Relaxed structures: In0.75Ga0.25As/In0.625Ga0.375As0.8125P0.1875 on In0.5Al0.5As(001)

Each layer is strained to the substrate's lattice, and an alloy is one quasirandom cell.

Bulk In0.625Ga0.375As0.8125P0.1875, strained in its (001) plane (13 As, 6 Ga, 10 In and 3 P atoms), relaxed in r2SCAN+rVV10:
32
Lattice="8.3099 0 0 0 8.3099 0 0 0 11.7911" pbc="T T T"
In 8.307 4.22 0.749
Ga 4.159 4.209 0.811
In 8.268 8.229 0.794
In 4.195 8.269 0.848
As 2.164 4.264 2.239
As 6.146 4.259 2.245
As 2.058 8.195 2.353
P 6.25 8.187 2.356
In 2.109 2.109 3.722
In 6.204 2.06 3.687
Ga 6.247 6.234 3.73
Ga 2.059 6.193 3.768
P 8.302 6.134 5.044
As 4.161 6.235 5.144
As 8.302 2.177 5.204
As 4.165 2.067 5.312
Ga 8.302 4.236 6.511
In 0.001 8.235 6.545
Ga 4.161 4.196 6.576
Ga 4.156 8.263 6.595
As 2.06 4.189 7.903
As 6.249 4.189 7.903
As 2.172 8.293 8.02
As 6.139 8.293 8.02
In 2.111 2.118 9.533
In 6.2 2.125 9.523
In 2.07 6.205 9.566
In 6.238 6.2 9.558
P 8.304 6.239 11.014
As 8.304 2.059 11.068
As 4.16 6.138 11.123
As 4.162 2.182 11.194

A superlattice of the two layers (43 As, 14 Ga, 34 In and 5 P atoms), relaxed in r2SCAN:
96
Lattice="8.3099 0 0 0 8.3099 0 0 0 35.9397" pbc="T T T"
Ga 4.161 4.216 0.747
In 0.008 8.211 0.727
In 8.302 4.252 0.764
In 4.149 8.263 0.762
As 2.19 4.211 2.219
As 6.118 4.201 2.222
As 2.08 8.264 2.32
As 6.233 8.277 2.297
In 2.135 2.106 3.787
In 6.18 2.1 3.786
In 2.151 6.211 3.915
In 6.17 6.22 3.873
As 0 2.093 5.273
As 8.294 6.223 5.36
As 4.16 2.081 5.468
As 4.187 6.235 5.573
Ga 4.172 0.037 6.89
In 8.283 0.034 6.873
Ga 4.176 4.123 6.886
In 8.283 4.126 6.877
As 2.178 0.004 8.301
As 2.172 4.149 8.281
As 6.121 0.099 8.395
As 6.133 4.056 8.376
In 2.125 2.089 9.858
Ga 6.167 2.091 9.854
In 2.14 6.218 9.858
In 6.176 6.219 9.862
As 8.204 2.066 11.236
As 4.246 2.163 11.395
As 0.004 6.245 11.35
As 4.157 6.134 11.51
In 4.175 0.029 12.911
In 8.284 0.038 12.895
Ga 4.173 4.114 12.898
In 8.296 4.118 12.854
As 2.169 4.096 14.328
As 2.081 0.042 14.446
As 6.145 4.12 14.352
As 6.225 0.024 14.495
In 2.116 6.193 15.903
In 6.198 6.182 15.943
In 2.122 2.103 16.041
In 6.19 2.12 16.04
As 0.009 6.21 17.431
As 4.149 6.145 17.547
As 8.307 2.074 17.559
As 4.159 2.161 17.698
In 0.004 4.196 19.059
Ga 4.156 4.22 19.05
In 4.192 8.242 19.117
In 8.27 8.243 19.062
As 2.183 4.264 20.512
As 6.131 4.262 20.509
As 2.059 8.189 20.62
P 6.249 8.18 20.618
In 6.194 2.057 21.945
In 2.121 2.105 21.986
Ga 2.062 6.192 22.036
Ga 6.249 6.232 21.995
P 8.303 6.133 23.305
As 4.163 6.236 23.407
As 8.301 2.177 23.452
As 4.168 2.065 23.581
Ga 4.162 4.197 24.837
Ga 8.302 4.233 24.765
In 0.002 8.238 24.801
Ga 4.157 8.261 24.857
As 2.059 4.189 26.158
As 6.252 4.19 26.16
As 2.173 8.293 26.275
As 6.14 8.293 26.275
In 2.111 2.119 27.784
In 6.201 2.125 27.776
In 2.07 6.206 27.819
In 6.241 6.202 27.812
As 8.305 2.05 29.315
P 8.305 6.253 29.265
As 4.162 2.191 29.44
As 4.162 6.132 29.374
In 8.307 4.22 30.763
Ga 4.159 4.209 30.864
In 8.271 8.233 30.854
In 4.197 8.274 30.869
As 2.143 4.263 32.268
As 6.168 4.257 32.276
As 2.08 8.204 32.391
P 6.233 8.198 32.393
In 6.214 2.067 33.734
In 2.1 2.118 33.764
Ga 2.056 6.194 33.791
Ga 6.253 6.236 33.753
As 4.162 6.148 35.148
P 8.302 6.212 35.057
As 8.305 2.091 35.264
As 4.164 2.176 35.337
